Relaxed surfaces of Mo4N3 (Imm2)

Miller indices refer to the conventional cell with roughly a = 2.9 Å, b = 7.1 Å, c = 7.5 Å. A slab's termination, or an adsorbate's site, needn't be the most stable one. Unless it was free, the lattice is the bulk crystal's, which may come from another functional.

A (011) slab (16 Mo and 12 N atoms), relaxed in RPBE with the first 14 atoms held:
28
Lattice="2.8796 0 0 0 10.3973 0 0 0 24.9615" pbc="T T F"
N 1.44 1.604 10.401
N 0 6.803 10.401
Mo 0 0.003 10.856
Mo 1.44 5.201 10.856
Mo 0 2.799 11.496
Mo 1.44 7.998 11.496
N 0 4.835 12.481
N 1.44 10.034 12.481
N 1.44 2.401 13.126
N 0 7.599 13.126
Mo 0 0.796 13.613
Mo 1.44 5.994 13.613
Mo 0 3.564 14.226
Mo 1.44 8.762 14.226
N 0 9.935 7.531
N 1.44 7.206 8.035
N 0 2.215 8.072
Mo 1.44 0.642 8.399
Mo 0 5.851 8.548
Mo 0 8.548 8.875
Mo 1.44 3.317 8.961
N 1.44 7.119 15.62
N 0 1.77 15.676
Mo 1.44 0.245 15.948
Mo 0 5.588 16.103
Mo 1.44 3.112 16.439
Mo 0 8.396 16.547
N 1.44 4.806 17.299

A (011) slab (16 Mo and 12 N atoms), relaxed in RPBE with the first 19 atoms held:
28
Lattice="2.8796 0 0 0 10.3973 0 0 0 24.9615" pbc="T T F"
N 1.44 4.806 6.413
Mo 0 8.396 7.165
Mo 1.44 3.112 7.273
Mo 0 5.588 7.608
Mo 1.44 0.245 7.763
N 0 1.77 8.036
N 1.44 7.119 8.091
Mo 0 3.564 9.485
Mo 1.44 8.762 9.485
Mo 0 0.796 10.098
Mo 1.44 5.994 10.098
N 1.44 2.401 10.586
N 0 7.599 10.586
N 0 4.835 11.231
N 1.44 10.034 11.231
Mo 0 2.799 12.215
Mo 1.44 7.998 12.215
Mo 0 0.003 12.855
Mo 1.44 5.201 12.855
N 1.44 1.624 13.326
N 0 6.748 13.296
Mo 1.44 3.313 14.756
Mo 0 8.539 14.833
Mo 0 5.841 15.165
Mo 1.44 0.639 15.315
N 0 2.21 15.65
N 1.44 7.202 15.67
N 0 9.924 16.174

A (011) slab with H added as an adsorbate (1 H, 32 Mo and 24 N atoms), relaxed in RPBE with the first 42 atoms held:
57
Lattice="5.7592 0 0 0 10.3973 0 0 0 24.9615" pbc="T T F"
N 0 9.935 6.281
N 2.88 9.935 6.281
N 0 2.215 6.822
N 2.88 2.215 6.822
N 1.44 7.206 6.785
N 4.319 7.206 6.785
Mo 1.44 0.642 7.149
Mo 4.319 0.642 7.149
Mo 0 5.851 7.298
Mo 2.88 5.851 7.298
Mo 0 8.548 7.625
Mo 2.88 8.548 7.625
Mo 1.44 3.317 7.711
Mo 4.319 3.317 7.711
N 1.44 1.604 9.151
N 4.319 1.604 9.151
N 0 6.803 9.151
N 2.88 6.803 9.151
Mo 0 0.003 9.606
Mo 2.88 0.003 9.606
Mo 1.44 5.201 9.606
Mo 4.319 5.201 9.606
Mo 0 2.799 10.246
Mo 2.88 2.799 10.246
Mo 1.44 7.998 10.246
Mo 4.319 7.998 10.246
N 0 4.835 11.231
N 2.88 4.835 11.231
N 1.44 10.034 11.231
N 4.319 10.034 11.231
N 1.44 2.401 11.876
N 4.319 2.401 11.876
N 0 7.599 11.876
N 2.88 7.599 11.876
Mo 0 0.796 12.363
Mo 2.88 0.796 12.363
Mo 1.44 5.994 12.363
Mo 4.319 5.994 12.363
Mo 0 3.564 12.976
Mo 2.88 3.564 12.976
Mo 1.44 8.762 12.976
Mo 4.319 8.762 12.976
N 2.882 1.769 14.412
N 5.757 1.769 14.412
N 1.44 7.123 14.386
N 4.319 7.115 14.372
Mo 4.319 0.238 14.712
Mo 1.44 0.255 14.691
Mo 2.888 5.588 14.856
Mo 5.751 5.588 14.856
Mo 1.44 3.117 15.182
Mo 4.319 3.109 15.183
Mo 2.882 8.384 15.31
Mo 5.757 8.385 15.31
N 1.44 4.804 16.05
N 4.32 4.797 16.051
H 4.319 9.316 16.289

A (011) slab with H added as an adsorbate (1 H, 32 Mo and 24 N atoms), relaxed in RPBE with the first 42 atoms held:
57
Lattice="5.7592 0 0 0 10.3973 0 0 0 24.9615" pbc="T T F"
N 0 9.935 6.281
N 2.88 9.935 6.281
N 0 2.215 6.822
N 2.88 2.215 6.822
N 1.44 7.206 6.785
N 4.319 7.206 6.785
Mo 1.44 0.642 7.149
Mo 4.319 0.642 7.149
Mo 0 5.851 7.298
Mo 2.88 5.851 7.298
Mo 0 8.548 7.625
Mo 2.88 8.548 7.625
Mo 1.44 3.317 7.711
Mo 4.319 3.317 7.711
N 1.44 1.604 9.151
N 4.319 1.604 9.151
N 0 6.803 9.151
N 2.88 6.803 9.151
Mo 0 0.003 9.606
Mo 2.88 0.003 9.606
Mo 1.44 5.201 9.606
Mo 4.319 5.201 9.606
Mo 0 2.799 10.246
Mo 2.88 2.799 10.246
Mo 1.44 7.998 10.246
Mo 4.319 7.998 10.246
N 0 4.835 11.231
N 2.88 4.835 11.231
N 1.44 10.034 11.231
N 4.319 10.034 11.231
N 1.44 2.401 11.876
N 4.319 2.401 11.876
N 0 7.599 11.876
N 2.88 7.599 11.876
Mo 0 0.796 12.363
Mo 2.88 0.796 12.363
Mo 1.44 5.994 12.363
Mo 4.319 5.994 12.363
Mo 0 3.564 12.976
Mo 2.88 3.564 12.976
Mo 1.44 8.762 12.976
Mo 4.319 8.762 12.976
N 4.319 7.091 14.347
N 2.882 1.789 14.418
N 5.757 1.789 14.418
N 1.44 7.108 14.399
Mo 4.319 0.248 14.692
Mo 1.44 0.275 14.714
Mo 2.907 5.572 14.884
Mo 5.732 5.572 14.884
Mo 1.44 3.125 15.174
Mo 4.32 3.1 15.21
Mo 0.003 8.393 15.281
Mo 2.877 8.393 15.281
N 4.32 4.792 16.103
N 1.44 4.848 16.22
H 1.44 4.96 17.237
